Relaxed surfaces of RuIn3 (P42/mnm)

Miller indices refer to the conventional cell with roughly a = 7.0 Å, c = 7.3 Å. A slab's termination, or an adsorbate's site, needn't be the most stable one. Unless it was free, the lattice is the bulk crystal's, which may come from another functional.

A (100) slab (48 In and 16 Ru atoms), relaxed in r2SCAN+rVV10:
64
Lattice="6.9281 0 0 0 14.2467 0 0 0 28.2762" pbc="T T F"
In 1.88 1.085 6.235
In 3.394 3.436 7.021
In 5.883 8.918 8.111
In 5.925 12.339 8.094
In 5.877 1.654 8.189
In 5.927 5.364 8.156
Ru 0.843 14.179 8.244
Ru 0.858 7.127 8.279
In 2.511 12.316 9.051
In 2.483 8.995 9.183
Ru 4.517 3.532 9.443
In 2.388 5.293 9.374
In 2.364 1.754 9.479
Ru 4.551 10.659 9.576
In 0.011 3.553 10.607
In 0.063 10.659 10.612
In 0.027 7.176 10.657
In 0.023 14.115 10.672
In 4.534 1.835 11.689
Ru 2.411 3.524 11.659
In 4.505 5.252 11.659
In 4.483 8.92 11.688
Ru 2.428 10.657 11.69
In 4.464 12.412 11.671
In 1.078 1.675 13.044
In 1.081 5.386 13.038
Ru 5.862 7.089 13.04
In 1.091 8.817 13.054
In 1.089 12.499 13.064
Ru 5.858 14.227 13.059
In 3.449 3.548 14.132
In 3.466 7.087 14.13
In 3.48 10.671 14.144
In 3.462 14.21 14.146
In 5.837 1.694 15.222
In 5.84 5.376 15.212
Ru 1.07 7.104 15.217
In 5.85 8.798 15.232
In 5.847 12.509 15.239
Ru 1.067 14.212 15.236
In 2.445 1.796 16.588
Ru 4.501 3.533 16.587
In 2.464 5.289 16.605
In 2.394 8.958 16.587
Ru 4.517 10.647 16.618
In 2.424 12.375 16.617
In 6.901 0.053 17.619
In 6.905 6.992 17.605
In 6.865 3.536 17.665
In 6.917 10.677 17.67
Ru 2.377 3.536 18.7
In 4.564 8.878 18.797
Ru 2.411 10.655 18.834
In 4.54 12.417 18.902
In 4.445 1.871 19.093
In 4.417 5.193 19.225
Ru 6.07 0.004 19.998
Ru 6.086 7.056 20.033
In 1.051 8.777 20.087
In 1.001 12.487 20.121
In 1.045 1.795 20.166
In 1.003 5.216 20.182
In 3.534 10.559 21.256
In 5.048 8.208 22.041

A (100) slab (24 In and 8 Ru atoms), relaxed in r2SCAN+rVV10 with the first 11 atoms held:
32
Lattice="6.9281 0 0 0 7.1233 0 0 0 27.2071" pbc="T T F"
In 4.538 1.862 11.748
Ru 2.395 3.562 11.743
In 4.538 5.262 11.748
Ru 5.859 0 13.069
In 1.074 1.7 13.064
In 1.074 5.423 13.064
In 3.464 0 14.138
In 3.464 3.562 14.138
Ru 1.069 0 15.207
In 5.854 1.7 15.212
In 5.854 5.423 15.212
In 3.202 0 6.901
In 3.464 3.562 6.894
In 5.971 1.764 8.206
In 5.971 5.359 8.206
Ru 0.959 0 8.289
In 2.399 1.895 9.461
Ru 4.554 3.562 9.527
In 2.399 5.228 9.461
In 0.012 0 10.678
In 0.009 3.562 10.693
In 2.45 1.832 16.574
Ru 4.534 3.562 16.579
In 2.45 5.291 16.574
In 6.899 0 17.604
In 6.893 3.562 17.676
Ru 2.396 3.562 18.703
In 4.464 1.832 19.004
In 4.464 5.291 19.004
Ru 6.099 0 20.002
In 1.132 1.737 20.105
In 1.132 5.387 20.105

A (100) slab (72 In and 24 Ru atoms), relaxed in r2SCAN+rVV10 with the first 36 atoms held:
96
Lattice="6.9281 0 0 0 14.2467 0 0 0 35.2043" pbc="T T F"
In 3.464 0 14.138
In 3.464 3.562 14.138
In 3.464 7.123 14.138
In 3.464 10.685 14.138
Ru 1.069 0 15.207
In 5.854 1.7 15.212
In 5.854 5.423 15.212
Ru 1.069 7.123 15.207
In 5.854 8.823 15.212
In 5.854 12.547 15.212
In 2.39 1.862 16.528
Ru 4.533 3.562 16.533
In 2.39 5.262 16.528
In 2.39 8.985 16.528
Ru 4.533 10.685 16.533
In 2.39 12.385 16.528
In 0 0 17.602
In 0 3.562 17.602
In 0 7.123 17.602
In 0 10.685 17.602
In 4.538 1.862 18.676
Ru 2.395 3.562 18.671
In 4.538 5.262 18.676
In 4.538 8.985 18.676
Ru 2.395 10.685 18.671
In 4.538 12.385 18.676
Ru 5.859 0 19.997
In 1.074 1.7 19.992
In 1.074 5.423 19.992
Ru 5.859 7.123 19.997
In 1.074 8.823 19.992
In 1.074 12.547 19.992
In 3.464 0 21.066
In 3.464 3.562 21.066
In 3.464 7.123 21.066
In 3.464 10.685 21.066
In 1.872 1.12 6.215
In 3.388 3.466 7.004
In 5.933 5.38 8.14
In 5.885 8.937 8.099
In 5.922 12.367 8.075
In 5.877 1.683 8.169
Ru 0.842 14.207 8.224
Ru 0.862 7.145 8.268
In 2.511 12.343 9.044
In 2.477 9.018 9.189
Ru 4.516 3.555 9.428
In 2.387 5.315 9.375
In 2.362 1.78 9.465
Ru 4.553 10.682 9.555
In 0.01 3.576 10.598
In 0.012 7.195 10.641
In 0.061 10.688 10.595
In 0.011 14.138 10.647
In 4.53 1.861 11.674
Ru 2.413 3.548 11.656
In 4.501 5.271 11.657
In 4.482 8.947 11.676
Ru 2.423 10.676 11.681
In 4.457 12.43 11.661
Ru 5.855 0.007 13.037
In 1.075 1.699 13.015
In 1.085 5.414 13.018
Ru 5.857 7.109 13.031
In 1.084 8.834 13.032
In 1.09 12.53 13.036
In 5.844 1.71 22.172
In 5.839 5.407 22.168
Ru 1.073 7.131 22.167
In 5.853 8.822 22.189
In 5.843 12.538 22.186
Ru 1.071 14.232 22.174
In 2.446 1.824 23.528
Ru 4.506 3.553 23.523
In 2.471 5.307 23.544
In 2.398 8.985 23.531
Ru 4.515 10.672 23.549
In 2.427 12.394 23.547
In 6.916 0.072 24.564
In 6.867 3.565 24.609
In 6.917 7.015 24.558
In 6.918 10.699 24.606
Ru 2.375 3.559 25.649
In 4.566 8.904 25.739
Ru 2.412 10.679 25.777
In 4.541 12.438 25.83
In 4.451 1.894 26.015
In 4.418 5.22 26.16
Ru 6.066 0.022 26.936
Ru 6.086 7.084 26.98
In 1.051 8.806 27.035
In 1.043 1.814 27.106
In 1.006 5.244 27.13
In 0.995 12.504 27.064
In 3.54 10.589 28.2
In 5.056 8.244 28.989
